Relaxed structures: P63/mmc TaS2(0001) on I4/mmm Ba3In2O6(001)

9 cells of TaS2(0001) on 5 of Ba3In2O6(001), with [1-100] along [1-10]; the film is strained by +3.0% and −0.8% in the plane and −1.1% along its normal. The learned potential PET-MAD placed the film on the substrate, for up to three pairs of terminations. DFT then relaxed up to 6 Å on each side of the interface, with the rest of the substrate held and the rest of the film rigid, and the same atoms of each slab alone.

The interface (45 Ba, 30 In, 90 O, 36 S and 18 Ta atoms), relaxed in r2SCAN+rVV10:
219
Lattice="4.1927 4.1927 0 -12.5782 8.3855 0 0 0 56" pbc="T T F"
O -2.101 2.101 6.98
O 2.092 2.101 6.98
O -6.293 6.294 6.98
O -2.101 6.294 6.98
O -6.294 10.487 6.98
Ba -4.191 4.19 7.301
Ba 0.002 4.19 7.301
Ba -8.384 8.383 7.301
Ba -4.191 8.383 7.301
Ba -8.384 12.575 7.301
In -2.096 2.098 9.039
In 2.096 2.098 9.039
In -6.289 6.29 9.039
In -2.096 6.29 9.039
In -6.289 10.483 9.039
O -0.001 2.096 9.437
O -6.29 4.193 9.44
O -2.097 4.193 9.44
O 2.096 4.193 9.44
O -8.386 6.288 9.437
O -4.194 6.288 9.437
O -0.001 6.288 9.437
O -10.483 8.386 9.44
O -6.29 8.386 9.44
O -8.386 10.481 9.437
Ba -4.194 4.191 11.248
Ba -0.001 4.191 11.248
Ba 4.192 4.192 11.248
Ba -8.387 8.384 11.248
Ba -4.194 8.384 11.248
O 0 2.096 13.061
O -6.289 4.193 13.061
O -2.096 4.193 13.061
O 2.096 4.193 13.061
O -8.386 6.289 13.061
O -4.193 6.289 13.061
O 0 6.289 13.061
O -10.482 8.386 13.061
O -6.289 8.386 13.061
O -8.386 10.482 13.061
In -2.096 2.096 13.455
In 2.096 2.096 13.455
In -6.289 6.289 13.455
In -2.096 6.289 13.455
In -6.289 10.482 13.455
Ba 0 0 15.2
Ba -4.193 4.193 15.2
Ba 0 4.193 15.2
Ba -8.386 8.386 15.2
Ba -4.193 8.386 15.2
O -2.096 2.096 15.537
O 2.096 2.096 15.537
O -6.289 6.289 15.537
O -2.096 6.289 15.537
O -6.289 10.482 15.537
O 0 0 17.746
O -4.193 4.193 17.746
O 0 4.193 17.746
O -8.385 8.386 17.746
O -4.193 8.386 17.746
Ba -2.096 2.096 18.083
Ba 2.096 2.096 18.083
Ba -6.289 6.289 18.083
Ba -2.096 6.289 18.083
Ba -6.289 10.482 18.083
In 0 0 19.828
In -4.193 4.193 19.828
In 0 4.193 19.828
In -8.386 8.385 19.828
In -4.193 8.385 19.828
O 0 2.096 20.222
O -6.289 4.193 20.222
O -2.096 4.193 20.222
O 2.096 4.193 20.222
O -8.386 6.289 20.222
O -4.193 6.289 20.222
O 0 6.289 20.222
O -10.482 8.386 20.222
O -6.289 8.386 20.222
O -8.386 10.482 20.222
Ba -2.096 2.096 22.028
Ba 2.096 2.096 22.028
Ba -6.289 6.289 22.028
Ba -2.096 6.289 22.028
Ba -6.289 10.482 22.028
O 0 2.096 23.834
O -6.289 4.193 23.834
O -2.096 4.193 23.834
O 2.096 4.193 23.834
O -8.386 6.289 23.834
O -4.193 6.289 23.834
O 0 6.289 23.834
O -10.482 8.386 23.834
O -6.289 8.386 23.834
O -8.386 10.482 23.834
In 0 0 24.228
In -4.193 4.193 24.228
In 0 4.193 24.228
In -8.385 8.386 24.228
In -4.193 8.386 24.228
Ba -2.096 2.096 25.972
Ba 2.096 2.096 25.972
Ba -6.289 6.289 25.972
Ba -2.096 6.289 25.972
Ba -6.289 10.482 25.972
O 0 0 26.31
O -4.193 4.193 26.31
O 0 4.193 26.31
O -8.386 8.385 26.31
O -4.193 8.385 26.31
O -2.096 2.096 28.518
O 2.096 2.096 28.518
O -6.289 6.289 28.518
O -2.096 6.289 28.518
O -6.289 10.482 28.518
Ba 0 0 28.856
Ba -4.193 4.193 28.856
Ba 0 4.193 28.856
Ba -8.386 8.386 28.856
Ba -4.193 8.386 28.856
In -2.096 2.096 30.6
In 2.096 2.096 30.6
In -6.289 6.289 30.6
In -2.096 6.289 30.6
In -6.289 10.482 30.6
O 0 2.096 30.994
O -6.289 4.193 30.994
O -2.096 4.193 30.994
O 2.096 4.193 30.994
O -8.386 6.289 30.994
O -4.193 6.289 30.994
O 0 6.289 30.994
O -10.482 8.386 30.994
O -6.289 8.386 30.994
O -8.386 10.482 30.994
Ba 0 -0.001 32.819
Ba -4.195 4.188 32.822
Ba 0.002 4.202 32.821
Ba -8.375 8.384 32.827
Ba -4.202 8.386 32.827
O 0.005 2.107 34.542
O -10.472 8.391 34.531
O -2.111 8.368 34.545
O -2.089 4.201 34.571
O 2.093 4.199 34.639
O -8.38 6.294 34.596
O -4.211 6.28 34.556
O -8.381 10.478 34.619
O 0.005 6.288 34.692
O -6.29 8.389 34.72
In -2.088 2.103 35.014
In 2.099 2.101 34.977
In -6.287 6.279 35.017
In -2.104 6.291 34.996
In -6.288 10.491 35.025
Ba 0.066 0.069 36.88
Ba -0.026 4.112 36.851
Ba -4.17 4.267 36.879
Ba -8.502 8.39 36.863
Ba -4.083 8.386 36.88
O -1.898 2.206 37.047
O -6.279 6.035 37.047
O -2.287 6.278 37.033
O -10.576 10.353 37.018
O -6.24 10.731 37.053
S -0.128 2.241 39.889
S 3.131 3.17 39.896
S -2.45 4.559 39.885
S 0.801 5.506 39.887
S -8.059 5.974 39.883
S -4.789 6.895 39.887
S -1.53 7.828 39.887
S -10.377 8.296 39.891
S -7.111 9.226 39.888
Ta 0.332 0.37 41.441
Ta -1.999 2.693 41.441
Ta 1.259 3.633 41.44
Ta -4.326 5.025 41.433
Ta -1.071 5.954 41.437
Ta -6.662 7.353 41.436
Ta -3.398 8.291 41.433
Ta -8.984 9.681 41.44
Ta -5.729 10.617 41.441
S -0.125 2.243 42.973
S 3.134 3.173 42.971
S -2.457 4.57 42.968
S 0.802 5.504 42.97
S -8.046 5.968 42.968
S -4.785 6.899 42.965
S -1.526 7.833 42.965
S -10.375 8.299 42.973
S -7.113 9.227 42.97
S 1.782 1.828 45.949
S -3.809 3.226 45.949
S -0.548 4.157 45.949
S 2.713 5.089 45.949
S -6.138 5.555 45.949
S -2.877 6.487 45.949
S -8.467 7.884 45.949
S -5.206 8.816 45.949
S -7.536 11.145 45.949
Ta 0.391 0.437 47.481
Ta -1.938 2.767 47.481
Ta 1.323 3.698 47.481
Ta -4.267 5.096 47.481
Ta -1.006 6.028 47.481
Ta -6.597 7.425 47.481
Ta -3.336 8.357 47.481
Ta -8.926 9.755 47.481
Ta -5.665 10.686 47.481
S 1.78 1.825 49.03
S -3.811 3.223 49.03
S -0.55 4.155 49.03
S 2.711 5.086 49.03
S -6.14 5.552 49.03
S -2.879 6.484 49.03
S -8.469 7.881 49.03
S -5.208 8.813 49.03
S -7.538 11.142 49.03

The strained slab of P63/mmc TaS2(0001) alone (36 S and 18 Ta atoms), relaxed in r2SCAN+rVV10:
54
Lattice="4.1927 4.1927 0 -12.5782 8.3855 0 0 0 22.4" pbc="T T F"
S -0.133 2.253 6.625
S 3.128 3.186 6.625
S -2.461 4.584 6.625
S 0.8 5.514 6.625
S -8.052 5.981 6.625
S -4.79 6.911 6.626
S -1.531 7.843 6.625
S -10.381 8.31 6.625
S -7.12 9.241 6.626
Ta 0.325 0.378 8.17
Ta -2.007 2.709 8.17
Ta 1.255 3.638 8.17
Ta -4.335 5.035 8.17
Ta -1.072 5.969 8.17
Ta -6.663 7.366 8.17
Ta -3.404 8.299 8.17
Ta -8.994 9.696 8.17
Ta -5.732 10.626 8.17
S -0.133 2.253 9.707
S 3.129 3.186 9.707
S -2.461 4.584 9.708
S 0.8 5.514 9.708
S -8.051 5.981 9.707
S -4.79 6.911 9.707
S -1.531 7.843 9.708
S -10.38 8.31 9.707
S -7.12 9.241 9.707
S 1.762 1.825 12.693
S -3.828 3.223 12.693
S -0.567 4.154 12.693
S 2.694 5.086 12.693
S -6.157 5.552 12.693
S -2.896 6.484 12.693
S -8.486 7.881 12.693
S -5.226 8.813 12.693
S -7.555 11.142 12.693
Ta 0.372 0.434 14.226
Ta -1.957 2.764 14.226
Ta 1.304 3.695 14.226
Ta -4.287 5.093 14.226
Ta -1.026 6.025 14.226
Ta -6.616 7.422 14.226
Ta -3.355 8.354 14.226
Ta -8.945 9.752 14.226
Ta -5.684 10.683 14.226
S 1.761 1.822 15.775
S -3.83 3.22 15.775
S -0.569 4.152 15.775
S 2.692 5.083 15.775
S -6.159 5.549 15.775
S -2.898 6.481 15.775
S -8.488 7.878 15.775
S -5.227 8.81 15.775
S -7.557 11.139 15.775
